Relaxed structures from a DFT study of the reaction Si-N + H2 → Si-H + H-N of one molecule with one Si-N bond in amorphous SiOCN with 11% H (modelled as Si40O40N18C10H14)

They can include metastable forms, forms that only their symmetry keeps from distorting, and reference structures, such as a clean host or a free molecule. Many lattices were held, and may come from another functional. Learned potentials proposed many of the starting structures, and made any amorphous part.

A cell of the film with the gas or its products, at a minimum along the reaction's path (10 C, 16 H, 18 N, 40 O and 40 Si atoms), relaxed in r2SCAN+rVV10:
124
Lattice="11.6475 0.0188 0.1176 0.0186 11.5256 -0.0268 0.1177 -0.0266 11.4698" pbc="T T T"
O 2.379 11.378 0.045
H 6.235 3.108 0.417
O 0.149 4.135 0.37
N 4.09 5.799 0.424
Si 7.434 5.053 0.463
Si 5.243 7.097 0.65
C 9.311 5.118 0.782
O 11.6 6.933 0.774
Si 8.054 7.818 0.802
O 7.448 9.312 0.765
O 0.086 0.788 0.922
Si 10.344 3.575 0.983
H 3.694 8.891 1.042
Si 8.106 10.802 0.983
N 6.852 6.582 1.058
N 6.592 3.689 1.185
Si 11.23 10.804 1.308
C 4.419 8.388 1.69
Si 3.412 5.141 1.878
O 1.799 5.28 1.851
N 9.633 10.497 1.866
H 5.13 9.161 1.989
O 7.189 0.074 2.097
Si 0.717 6.506 2.076
O 4.007 3.659 2.182
N 9.059 7.672 2.167
O 0.685 10.26 2.222
Si 9.391 6.005 2.434
Si 5.586 3.357 2.571
H 11.339 2.226 2.791
C 10.595 3.033 2.807
N 1.69 7.78 2.847
Si 9.514 9.13 2.943
O 5.649 1.825 3.12
O 3.859 6.1 3.106
Si 3.449 7.688 3.089
H 9.667 2.577 3.188
O 8.295 5.182 3.319
C 10.974 6.009 3.312
Si 0.839 9.182 3.401
Si 6.391 0.402 3.477
O 5.357 10.676 3.699
O 5.93 4.366 3.805
N 10.876 8.798 3.937
O 8.262 9.332 3.967
Si 11.097 4.353 4.092
Si 7.042 5.4 4.321
O 6.694 7.002 4.33
H 1.808 4.012 4.399
N 3.894 8.35 4.601
O 1.582 9.967 4.599
Si 10.674 7.255 4.682
H 8.481 0.351 4.75
N 0.946 4.303 4.852
C 7.441 0.568 5.034
Si 7.715 8.15 4.961
Si 4.947 9.701 4.951
H 7.424 1.617 5.367
O 10.069 4.485 5.388
N 9.116 7.135 5.471
O 0.184 6.922 5.643
O 7.52 5.007 5.843
O 2.639 6.135 5.881
H 10.864 1.201 5.953
H 10.451 1.821 6.001
Si 1.111 5.611 5.964
C 6.572 9.246 5.968
Si 2.244 10.184 6.042
N 3.927 10.592 6.031
Si 3.36 7.564 6.084
Si 9.053 5.478 6.192
Si 7.075 11.049 6.525
O 4.743 7.225 6.827
O 1.39 11.38 6.794
N 2.345 8.679 6.957
Si 5.953 8.184 7.332
O 5.78 0.225 7.37
H 3.625 2.03 7.442
O 0.671 5.232 7.472
Si 4.551 10.737 7.642
O 8.195 11.079 7.695
N 9.541 5.261 7.823
H 2.256 3.053 7.923
O 6.87 7.071 8.147
C 2.831 2.157 8.192
Si 1.808 0.581 8.259
N 5.311 9.343 8.388
H 8.925 5.733 8.489
Si 11.073 4.996 8.594
Si 2.317 9.13 8.618
C 3.097 10.862 8.782
O 9.52 1.448 8.925
O 0.762 9.248 9.021
O 4.685 5.772 9.124
Si 8.871 11.469 9.112
O 9.995 10.304 9.22
N 11.565 3.501 9.365
Si 6.198 6.345 9.463
C 0.441 0.598 9.593
H 7.3 4.304 9.645
O 3.197 8.239 9.677
Si 10.768 2.025 9.792
Si 11.477 10.389 9.828
Si 3.511 2.344 9.93
O 11.06 6.044 9.852
Si 4.757 8.791 9.89
O 2.22 4.971 10.12
N 7.175 5.144 10.213
O 4.435 3.597 10.297
Si 3.844 5.112 10.348
O 4.463 1.108 10.408
Si 1.127 3.815 10.511
N 5.765 7.623 10.531
Si 3.725 11.204 10.468
H 6.922 11.249 10.629
C 7.941 0.076 10.792
N 2.078 2.436 10.932
O 4.756 10.062 10.92
H 7.852 1.155 10.979
O 9.239 7.531 11.035
Si 1.314 0.926 11.203
O 10.12 2.373 11.31
Si 10.434 6.406 11.3
O 11.452 9.97 11.388

A cell of the film with the gas or its products, at a minimum along the reaction's path (10 C, 16 H, 18 N, 40 O and 40 Si atoms), relaxed in r2SCAN+rVV10:
124
Lattice="11.6475 0.0188 0.1176 0.0186 11.5256 -0.0268 0.1177 -0.0266 11.4698" pbc="T T T"
O 0.146 4.217 0.321
Si 7.435 5.036 0.448
N 4.148 5.759 0.418
H 6.398 2.977 0.46
Si 5.246 7.089 0.635
C 9.304 5.149 0.745
Si 10.329 3.6 0.833
O 11.583 6.98 0.755
O 11.591 0.825 0.892
Si 8.014 7.786 0.874
H 3.66 8.841 0.998
O 7.331 9.235 0.994
Si 8.021 10.726 1.024
N 6.831 6.544 1.063
N 6.628 3.66 1.19
Si 11.202 10.795 1.214
C 4.4 8.374 1.653
O 1.818 5.291 1.793
N 9.615 10.432 1.773
Si 3.431 5.128 1.861
H 5.091 9.17 1.936
Si 0.726 6.511 2.03
O 7.243 0.114 2.147
O 4.016 3.644 2.178
N 9.054 7.628 2.202
O 0.658 10.313 2.163
Si 9.407 5.967 2.418
Si 5.599 3.346 2.566
H 11.354 2.236 2.663
C 10.597 3.029 2.69
N 1.692 7.794 2.783
Si 9.519 9.116 2.91
O 5.665 1.827 3.147
H 9.68 2.547 3.067
O 3.849 6.093 3.09
Si 3.444 7.681 3.051
O 8.318 5.138 3.304
C 10.999 5.992 3.27
Si 0.847 9.209 3.317
Si 6.413 0.409 3.512
O 5.383 10.67 3.675
O 5.932 4.375 3.788
N 10.898 8.804 3.876
Si 11.101 4.331 4.033
O 8.284 9.347 3.952
Si 7.062 5.39 4.295
O 6.721 6.991 4.279
H 1.813 3.975 4.378
O 1.627 9.977 4.498
Si 10.693 7.261 4.615
N 3.91 8.338 4.554
H 8.493 0.359 4.793
N 0.947 4.279 4.817
Si 7.728 8.145 4.92
Si 4.961 9.681 4.911
C 7.451 0.549 5.085
O 10.088 4.479 5.346
H 7.411 1.587 5.449
N 9.142 7.139 5.415
O 0.217 6.943 5.561
O 7.545 5.018 5.822
O 2.666 6.117 5.788
Si 1.131 5.63 5.877
C 6.555 9.207 5.924
Si 3.375 7.547 6.026
Si 2.259 10.173 5.956
N 3.941 10.577 5.985
Si 9.083 5.492 6.138
Si 7.066 10.972 6.532
O 1.395 11.376 6.68
O 4.74 7.188 6.795
N 2.338 8.66 6.869
Si 5.943 8.158 7.298
O 5.78 0.185 7.368
H 3.699 1.896 7.442
O 0.707 5.338 7.417
Si 4.535 10.707 7.609
O 8.134 10.792 7.726
H 2.434 3.047 7.785
N 9.586 5.359 7.779
H 10.487 2.427 7.964
C 2.871 2.102 8.136
O 6.884 7.071 8.123
Si 1.775 0.547 8.162
H 0.689 3.301 8.402
H 8.956 5.854 8.416
N 5.278 9.305 8.356
Si 2.276 9.098 8.531
Si 11.112 5.182 8.555
C 3.052 10.828 8.711
O 0.714 9.23 8.9
O 4.737 5.731 9.101
O 9.186 1.156 9.215
N 0.132 3.653 9.185
Si 8.684 11.172 9.211
O 9.911 10.114 9.31
C 0.351 0.603 9.418
Si 10.581 2.009 9.408
Si 6.23 6.346 9.446
H 7.36 4.321 9.618
O 3.143 8.178 9.581
Si 11.431 10.358 9.744
O 11.022 6.154 9.842
Si 4.691 8.74 9.842
Si 3.503 2.3 9.901
O 2.304 5.02 10.155
N 7.202 5.146 10.198
O 4.445 3.54 10.269
Si 3.927 5.078 10.344
O 4.409 1.041 10.39
Si 3.62 11.162 10.415
N 5.747 7.617 10.509
Si 1.217 3.884 10.555
H 6.718 10.724 10.728
H 7.396 0.802 10.842
C 7.673 11.262 10.775
N 2.047 2.426 10.87
O 4.611 9.994 10.889
O 10.132 2.578 11.012
Si 1.179 0.945 11.053
O 9.186 7.598 11.077
Si 10.395 6.479 11.305
O 11.535 9.956 11.312
O 2.353 11.359 11.398

A cell of the film after the reaction (10 C, 16 H, 18 N, 40 O and 40 Si atoms), relaxed in r2SCAN+rVV10:
124
Lattice="11.6475 0.0188 0.1176 0.0186 11.5256 -0.0268 0.1177 -0.0266 11.4698" pbc="T T T"
O 0.153 4.226 0.319
N 4.149 5.76 0.417
H 6.494 2.924 0.502
Si 7.439 5.035 0.453
Si 5.245 7.091 0.636
Si 10.338 3.616 0.847
C 9.308 5.158 0.757
O 11.582 6.992 0.765
O 11.579 0.827 0.878
Si 8.008 7.777 0.9
H 3.643 8.824 0.988
Si 8.005 10.706 1.016
N 6.825 6.536 1.073
O 7.312 9.217 1.053
N 6.646 3.657 1.202
Si 11.192 10.796 1.201
C 4.392 8.376 1.646
O 1.82 5.297 1.797
N 9.606 10.428 1.763
Si 3.433 5.133 1.862
H 5.072 9.184 1.918
Si 0.729 6.517 2.036
O 7.236 0.132 2.117
O 0.65 10.314 2.149
O 4.021 3.651 2.179
N 9.055 7.624 2.221
Si 9.413 5.967 2.432
Si 5.603 3.351 2.567
H 11.387 2.257 2.66
C 10.617 3.038 2.698
N 1.694 7.802 2.785
Si 9.52 9.12 2.912
O 5.661 1.829 3.141
H 9.709 2.537 3.072
O 3.851 6.099 3.09
Si 3.446 7.687 3.05
O 8.328 5.134 3.318
C 11.007 5.996 3.279
Si 0.849 9.219 3.31
Si 6.415 0.412 3.494
O 5.393 10.668 3.662
O 5.936 4.377 3.792
N 10.902 8.813 3.877
Si 11.111 4.338 4.046
O 8.289 9.357 3.957
Si 7.067 5.391 4.301
O 6.727 6.993 4.283
H 1.821 3.987 4.393
O 1.638 9.995 4.482
Si 10.7 7.271 4.619
N 3.918 8.344 4.55
H 8.497 0.362 4.778
N 0.954 4.286 4.834
Si 7.734 8.15 4.92
Si 4.969 9.687 4.904
C 7.454 0.553 5.066
H 7.413 1.592 5.427
O 10.096 4.486 5.358
N 9.147 7.147 5.418
O 0.224 6.955 5.566
O 7.55 5.025 5.831
O 2.671 6.125 5.791
Si 1.136 5.643 5.888
C 6.559 9.212 5.922
Si 2.268 10.186 5.943
Si 3.381 7.556 6.021
N 3.951 10.588 5.978
Si 9.089 5.502 6.144
Si 7.073 10.98 6.518
O 1.401 11.387 6.667
O 4.743 7.198 6.796
N 2.342 8.673 6.855
Si 5.948 8.166 7.298
O 5.792 0.189 7.364
H 3.698 1.904 7.438
O 0.713 5.359 7.428
Si 4.542 10.715 7.604
O 8.16 10.813 7.695
H 2.434 3.055 7.788
N 9.592 5.381 7.784
H 10.357 2.483 8.032
C 2.871 2.108 8.134
O 6.887 7.079 8.126
Si 1.774 0.555 8.154
H 0.679 3.297 8.4
H 8.962 5.878 8.419
N 5.283 9.314 8.357
Si 2.281 9.104 8.517
Si 11.116 5.194 8.564
C 3.053 10.835 8.701
O 0.723 9.232 8.893
O 4.745 5.732 9.104
N 0.129 3.661 9.183
Si 8.683 11.126 9.206
O 9.18 1.106 9.312
O 9.918 10.076 9.275
C 0.34 0.61 9.403
Si 10.546 2.011 9.443
Si 6.236 6.351 9.449
H 7.369 4.328 9.621
O 3.146 8.175 9.561
Si 11.428 10.355 9.727
Si 4.688 8.739 9.838
Si 3.501 2.301 9.901
O 11.019 6.164 9.854
O 2.308 5.022 10.153
N 7.21 5.153 10.202
O 4.445 3.539 10.269
Si 3.931 5.078 10.343
O 4.404 1.04 10.391
Si 3.611 11.162 10.409
Si 1.217 3.888 10.548
N 5.749 7.623 10.511
H 6.74 10.516 10.688
C 7.633 11.147 10.74
H 7.246 0.656 10.778
N 2.041 2.426 10.864
O 4.591 9.988 10.889
Si 1.168 0.948 11.04
O 10.125 2.599 11.03
O 9.179 7.607 11.098
Si 10.393 6.49 11.316
O 11.52 9.961 11.297
O 2.338 11.358 11.385

A cell of the film with the gas or its products, at a minimum along the reaction's path (10 C, 16 H, 18 N, 40 O and 40 Si atoms), relaxed in r2SCAN+rVV10:
124
Lattice="11.6475 0.0188 0.1176 0.0186 11.5256 -0.0268 0.1177 -0.0266 11.4698" pbc="T T T"
O 2.382 11.407 -0.001
O 0.154 4.164 0.327
H 6.237 3.14 0.374
Si 7.44 5.082 0.42
N 4.096 5.827 0.38
Si 5.247 7.125 0.606
C 9.316 5.147 0.739
O 11.606 6.962 0.731
O 7.453 9.342 0.725
Si 8.058 7.848 0.759
O 0.091 0.816 0.877
Si 10.35 3.605 0.94
Si 8.113 10.831 0.942
N 6.857 6.612 1.014
H 3.701 8.922 0.999
N 6.597 3.719 1.141
Si 11.238 10.83 1.262
C 4.425 8.417 1.646
Si 3.419 5.169 1.835
O 1.805 5.307 1.809
N 9.641 10.524 1.821
H 5.138 9.189 1.946
Si 0.723 6.533 2.033
O 7.2 0.105 2.059
O 4.014 3.687 2.14
N 9.064 7.701 2.125
O 0.695 10.286 2.175
Si 9.396 6.034 2.391
Si 5.593 3.386 2.529
H 11.344 2.255 2.748
C 10.601 3.062 2.764
N 1.697 7.807 2.804
Si 9.521 9.158 2.9
Si 3.455 7.716 3.045
O 5.659 1.855 3.079
H 9.672 2.607 3.145
O 3.865 6.128 3.062
O 8.3 5.211 3.276
C 10.98 6.038 3.268
Si 6.401 0.432 3.437
Si 0.846 9.21 3.356
O 5.366 10.705 3.657
O 5.936 4.397 3.762
N 10.884 8.826 3.892
O 8.27 9.363 3.924
Si 11.102 4.382 4.05
Si 7.048 5.43 4.278
O 6.701 7.033 4.285
H 1.813 4.042 4.356
Si 10.681 7.284 4.638
N 3.902 8.378 4.556
O 1.589 9.995 4.553
H 8.49 0.379 4.712
N 0.951 4.332 4.81
Si 7.722 8.18 4.918
Si 4.953 9.729 4.907
C 7.45 0.598 4.995
H 7.433 1.647 5.327
O 10.074 4.517 5.344
N 9.123 7.166 5.427
O 0.191 6.952 5.599
O 7.526 5.038 5.8
O 2.645 6.163 5.838
Si 1.117 5.64 5.921
C 6.579 9.276 5.926
H 10.963 1.332 5.984
H 10.434 1.856 6.039
Si 3.366 7.592 6.04
Si 2.249 10.213 5.996
N 3.932 10.621 5.986
Si 9.059 5.509 6.148
Si 7.08 11.078 6.484
O 1.394 11.409 6.747
O 4.749 7.254 6.783
N 2.351 8.708 6.911
O 5.783 0.255 7.327
Si 5.958 8.213 7.288
H 3.627 2.06 7.395
O 0.676 5.262 7.428
Si 4.555 10.766 7.598
O 8.197 11.107 7.657
N 9.546 5.291 7.78
H 2.256 3.081 7.878
C 2.833 2.186 8.145
O 6.876 7.101 8.104
Si 1.811 0.609 8.213
N 5.315 9.371 8.343
H 8.929 5.764 8.446
Si 11.077 5.026 8.55
Si 2.32 9.158 8.572
C 3.1 10.89 8.736
O 9.521 1.477 8.885
O 0.764 9.278 8.971
O 4.691 5.8 9.08
Si 8.872 11.498 9.074
O 9.996 10.332 9.183
N 11.569 3.531 9.321
Si 6.203 6.375 9.419
C 0.444 0.627 9.547
H 7.306 4.334 9.601
O 3.2 8.267 9.632
Si 10.772 2.055 9.748
O 11.065 6.074 9.809
Si 4.76 8.819 9.845
Si 11.481 10.418 9.783
Si 3.514 2.373 9.884
O 2.225 4.999 10.076
N 7.18 5.173 10.17
O 4.439 3.625 10.251
Si 3.849 5.14 10.304
O 4.467 1.136 10.361
Si 3.728 11.232 10.422
Si 1.132 3.844 10.466
N 5.769 7.652 10.487
H 6.924 11.281 10.592
C 7.944 0.107 10.753
H 7.858 1.185 10.941
N 2.082 2.464 10.886
O 4.758 10.09 10.876
O 9.244 7.561 10.993
Si 1.318 0.955 11.157
O 10.126 2.402 11.267
Si 10.439 6.436 11.257
O 11.463 9.996 11.343

A cell of the film after the reaction (10 C, 16 H, 18 N, 40 O and 40 Si atoms), relaxed in r2SCAN+rVV10:
124
Lattice="11.6475 0.0188 0.1176 0.0186 11.5256 -0.0268 0.1177 -0.0266 11.4698" pbc="T T T"
H 6.202 3.131 0.391
O 0.036 4.047 0.375
Si 7.366 5.096 0.424
N 4.073 5.824 0.396
Si 5.199 7.134 0.614
C 9.227 5.16 0.706
Si 10.15 3.554 0.821
O 11.551 6.933 0.77
Si 7.998 7.847 0.819
O 7.397 9.343 0.831
O 0.045 0.791 0.888
N 6.795 6.616 1.048
H 3.602 8.879 0.998
Si 8.131 10.806 0.972
N 6.564 3.716 1.154
Si 11.236 10.786 1.275
C 4.359 8.416 1.641
Si 3.407 5.138 1.842
O 1.794 5.247 1.776
N 9.651 10.451 1.85
H 5.046 9.216 1.923
Si 0.699 6.443 2.039
O 7.256 0.148 2.066
O 3.998 3.656 2.146
N 9.036 7.642 2.158
O 0.684 10.223 2.188
Si 9.356 5.974 2.383
Si 5.572 3.368 2.547
C 9.926 2.946 2.567
H 10.355 1.948 2.704
H 8.841 2.885 2.718
N 1.681 7.728 2.821
Si 9.541 9.08 2.931
O 5.661 1.839 3.094
O 3.855 6.097 3.07
Si 3.44 7.682 3.054
C 10.962 5.849 3.244
O 8.251 5.19 3.285
Si 6.437 0.434 3.443
Si 0.847 9.138 3.365
O 5.419 10.691 3.648
H 0.417 3.319 3.79
Si 10.805 4.077 3.811
O 5.9 4.368 3.793
N 10.909 8.674 3.89
O 8.319 9.298 3.984
Si 7.025 5.38 4.319
O 6.694 6.982 4.374
N 3.924 8.385 4.54
Si 10.716 7.111 4.622
O 1.578 9.961 4.554
H 8.525 0.366 4.707
Si 4.988 9.722 4.897
C 7.488 0.59 4.998
H 2.101 3.799 4.988
Si 7.76 8.11 4.964
H 7.479 1.637 5.337
O 10.096 4.314 5.31
N 9.158 7.031 5.417
O 0.23 6.746 5.555
N 1.467 4.035 5.74
O 7.549 4.923 5.808
O 2.698 6.235 5.85
H 0.775 3.314 5.887
C 6.608 9.26 5.934
Si 3.401 7.653 6.044
Si 2.26 10.232 5.982
N 3.956 10.616 5.974
Si 9.103 5.358 6.115
Si 1.246 5.638 6.194
Si 7.101 11.06 6.475
O 1.422 11.445 6.73
O 4.762 7.302 6.811
N 2.355 8.739 6.909
O 5.805 0.261 7.302
Si 5.982 8.238 7.315
H 3.657 2.064 7.459
Si 4.574 10.781 7.594
O 0.717 5.585 7.711
O 8.195 11.039 7.662
N 9.578 5.191 7.754
H 2.292 3.093 7.898
O 6.862 7.095 8.128
Si 1.826 0.617 8.219
C 2.843 2.19 8.188
H 8.905 5.653 8.375
N 5.342 9.403 8.365
Si 11.07 5.072 8.628
Si 2.336 9.176 8.569
C 3.118 10.905 8.737
O 9.545 1.425 8.775
O 0.785 9.282 8.975
O 4.626 5.814 9.095
Si 8.896 11.459 9.053
O 10.02 10.295 9.157
N 11.579 3.541 9.315
Si 6.15 6.375 9.426
C 0.439 0.626 9.539
H 7.198 4.308 9.634
O 3.209 8.283 9.627
Si 10.759 2.044 9.666
Si 11.49 10.41 9.781
Si 3.489 2.374 9.931
O 10.934 6.09 9.874
Si 4.763 8.841 9.856
O 2.166 4.998 10.172
N 7.105 5.166 10.18
O 4.401 3.638 10.276
Si 3.799 5.148 10.329
O 4.448 1.147 10.419
Si 3.716 11.238 10.441
Si 1.086 3.82 10.533
N 5.747 7.656 10.499
H 6.972 11.214 10.581
C 7.986 0.056 10.752
H 7.878 1.132 10.941
N 2.055 2.453 10.931
O 4.749 10.1 10.899
O 9.181 7.624 11.043
O 10.003 2.381 11.121
Si 1.282 0.945 11.173
Si 10.347 6.474 11.309
O 11.459 9.982 11.338
O 2.463 11.36 11.464

A cell of the film with the gas or its products, at a minimum along the reaction's path (10 C, 16 H, 18 N, 40 O and 40 Si atoms), relaxed in r2SCAN+rVV10:
124
Lattice="11.8071 -0.0246 -0.1788 -0.0242 11.4162 0.0065 -0.1796 0.0069 11.4107" pbc="T T T"
O 10.577 7.345 -0.152
O 5.897 7.684 -0.064
Si 10.046 10.096 -0.11
C 0.738 0.763 0.04
C 2.248 3.449 0.039
Si 5.213 6.172 -0.047
Si 7.709 4.733 0.334
C 3.326 6.544 0.344
Si 9.016 7.524 0.282
Si 10.78 3.898 0.458
H 3.838 10.56 0.54
N 1.544 9.315 0.633
C 4.283 9.572 0.635
O 4.025 1.257 0.755
N 6.11 5.064 1.046
Si 1.281 2.3 1.095
Si 2.96 8.382 1.122
Si 2.643 5.075 1.315
H 5.138 9.623 1.321
C 9.19 4.29 1.37
N 10.849 9.986 1.408
Si 0.692 10.636 1.363
O 11.756 3.045 1.495
H 9.047 3.345 1.91
N 9.179 7.665 1.975
H 9.302 5.082 2.123
Si 3.872 1.627 2.321
O 2.314 2.182 2.387
Si 5.401 4.22 2.41
O 3.863 4.729 2.367
H 0.328 5.361 2.381
H 8.334 7.808 2.526
Si 10.466 8.699 2.493
O 5.153 2.591 2.55
C 1.371 5.495 2.659
O 2.71 8.055 2.694
O 1.277 11.062 2.83
O 0.023 7.9 2.889
H 5.91 7.737 3.027
Si 1.437 7.231 3.296
O 3.807 0.407 3.382
H 1.585 4.765 3.451
H 8.392 1.747 3.605
H 5.896 8.035 3.712
N 6.373 4.413 3.782
O 9.907 9.22 3.931
H 9.284 3.207 4.028
H 6.675 5.363 3.998
Si 2.349 0.017 4.065
C 8.606 2.443 4.431
H 1.672 2.275 4.569
O 10.355 0.237 4.875
O 1.558 7.526 4.9
O 2.562 10.044 4.889
Si 7.052 3.336 4.963
C 1.691 1.366 5.186
Si 10.436 10.068 5.191
H 0.632 1.113 5.323
Si 1.594 8.983 5.628
Si 9.546 1.433 5.66
O 6.02 2.286 5.676
H 8.855 7.551 5.726
O 0.13 9.655 5.697
O 7.515 4.392 6.075
H 0.734 6.301 6.154
N 8.087 7.07 6.187
O 10.677 2.214 6.546
O 9.487 9.723 6.46
O 9.962 5.03 6.612
O 8.488 0.687 6.657
Si 8.415 5.484 6.792
Si 2.331 1.907 6.87
N 0.757 5.65 6.93
N 6.811 9.738 6.931
O 3.893 1.534 7.011
O 2.377 3.531 7.047
O 5.587 7.315 7.12
O 2.065 8.677 7.12
Si 5.445 1.932 7.156
O 3.575 5.864 7.244
Si 7.041 8.033 7.155
Si 8.313 10.588 7.197
Si 2.212 5.052 7.569
Si 11.211 5.136 7.644
O 4.055 10.261 7.75
O 6.063 0.616 7.875
Si 11.506 2.104 7.947
Si 5.633 10.478 8.04
N 1.212 1.295 8.096
O 5.811 3.174 8.128
Si 4.597 6.666 8.241
O 7.991 5.345 8.347
Si 2.869 9.315 8.358
N -0.036 3.728 8.713
O 10.678 6.212 8.766
N 7.575 7.883 8.807
O 8.474 10.478 8.81
O 10.661 1.14 8.947
N 2.096 5.274 9.294
C 3.69 7.959 9.278
Si 7.31 6.336 9.438
N 1.765 10.185 9.388
Si 1.63 0.477 9.619
Si 5.839 3.87 9.581
C 5.521 5.688 9.562
N 5.954 9.882 9.646
Si 7.619 9.363 9.661
O 3.081 1.197 9.819
Si 0.993 4.226 10.109
Si 2.433 6.796 10.063
N 0.878 7.547 10.089
Si 11.308 6.536 10.227
O 11.047 9.766 10.18
Si 0.768 9.21 10.434
O 4.724 3.129 10.482
O 7.214 3.709 10.494
Si 4.863 8.863 10.529
Si 10.635 1.222 10.569
O 10.163 2.744 10.827
Si 3.463 2.293 10.946
N 7.998 6.23 11.004
O 9.475 0.242 11.113
N 8.471 9.121 11.111
N -0.176 5.048 11.157

A cell of the film with the gas or its products, at a minimum along the reaction's path (10 C, 16 H, 18 N, 40 O and 40 Si atoms), relaxed in r2SCAN+rVV10:
124
Lattice="11.8071 -0.0246 -0.1788 -0.0242 11.4162 0.0065 -0.1796 0.0069 11.4107" pbc="T T T"
C 0.7 0.828 0.061
C 2.26 3.543 0.129
Si 7.777 4.882 0.197
Si 9.052 7.596 0.18
C 3.379 6.645 0.349
Si 10.753 3.994 0.383
C 4.283 9.691 0.639
H 3.829 10.68 0.582
N 1.534 9.393 0.651
N 6.279 5.389 0.881
Si 1.176 2.364 1.076
Si 2.967 8.478 1.131
O 4.357 1.948 1.269
C 9.186 4.411 1.285
Si 2.742 5.139 1.327
H 5.141 9.729 1.321
N 10.803 10.015 1.382
Si 0.638 10.669 1.415
O 11.674 3.146 1.454
H 9.017 3.472 1.827
H 6.104 5.233 1.861
N 9.159 7.691 1.889
H 9.31 5.209 2.029
O 4.033 4.701 2.267
O 2.007 2.03 2.424
H 0.447 5.332 2.356
H 8.293 7.817 2.41
Si 10.438 8.711 2.457
H 6.549 3.17 2.622
Si 3.58 1.733 2.683
C 1.469 5.538 2.67
O 2.694 8.133 2.699
O 0.001 7.914 2.895
O 1.107 10.965 2.955
O 3.63 0.24 3.295
Si 1.437 7.275 3.291
N 6.407 3.781 3.429
H 1.677 4.83 3.486
H 8.784 1.803 3.564
Si 4.729 4.143 3.632
O 4.007 2.71 3.89
O 9.864 9.228 3.897
H 9.582 3.288 4.076
Si 2.226 11.321 4.136
C 8.91 2.49 4.416
H 1.357 2.094 4.748
Si 7.283 3.274 4.841
H 4.543 5.055 4.767
O 10.481 0.203 4.891
O 1.573 7.475 4.911
O 2.523 9.956 4.948
Si 10.425 10.025 5.181
C 1.684 1.232 5.347
H 8.567 7.632 5.304
H 0.742 0.794 5.692
Si 9.761 1.45 5.677
O 6.324 2.301 5.744
O 7.556 4.623 5.67
Si 1.561 8.904 5.689
O 0.071 9.505 5.731
H 0.712 6.267 6.105
N 8.088 7.228 6.102
O 9.443 9.767 6.433
O 10.925 2.2 6.547
O 9.947 5.073 6.591
Si 8.403 5.612 6.601
O 8.628 0.792 6.657
Si 2.453 1.977 6.92
N 0.749 5.704 6.947
N 6.799 9.891 6.878
O 4.034 1.687 6.975
O 2.406 3.615 6.99
O 5.547 7.488 7.061
Si 7.027 8.174 7.064
Si 5.59 2.047 7.162
O 3.563 5.977 7.233
O 2.046 8.706 7.191
Si 8.326 10.697 7.168
Si 2.222 5.124 7.568
Si 11.192 5.191 7.642
O 4.042 10.398 7.749
O 6.131 0.733 7.934
Si 11.668 2.17 8.004
Si 5.636 10.604 8.017
O 5.872 3.335 8.084
O 7.875 5.453 8.119
Si 4.599 6.803 8.2
N 1.447 1.47 8.306
Si 2.874 9.425 8.374
N 0.005 3.81 8.736
N 7.577 8.001 8.7
O 10.667 6.281 8.754
O 8.484 10.578 8.777
O 10.761 1.184 8.923
N 2.141 5.35 9.303
Si 7.334 6.44 9.293
C 3.71 8.074 9.278
N 1.803 10.291 9.436
Si 5.831 4.007 9.548
C 5.539 5.829 9.508
Si 7.62 9.451 9.601
N 5.966 10.004 9.609
Si 1.736 0.569 9.818
Si 1.04 4.315 10.132
Si 2.467 6.889 10.063
N 0.907 7.632 10.069
Si 11.332 6.623 10.198
O 11.065 9.849 10.158
O 3.177 1.124 10.379
O 4.693 3.243 10.401
O 7.224 3.813 10.415
Si 0.783 9.294 10.438
Si 10.634 1.285 10.538
Si 4.87 9.018 10.504
O 10.157 2.818 10.759
N 8.145 6.304 10.787
N 8.481 9.188 11.038
O 9.467 0.312 11.076
N -0.159 5.138 11.139
Si 3.573 2.472 11.218
O 10.459 7.465 11.245
Si 5.093 6.372 11.296
O 5.776 7.879 11.276
Si 9.863 10.17 11.258
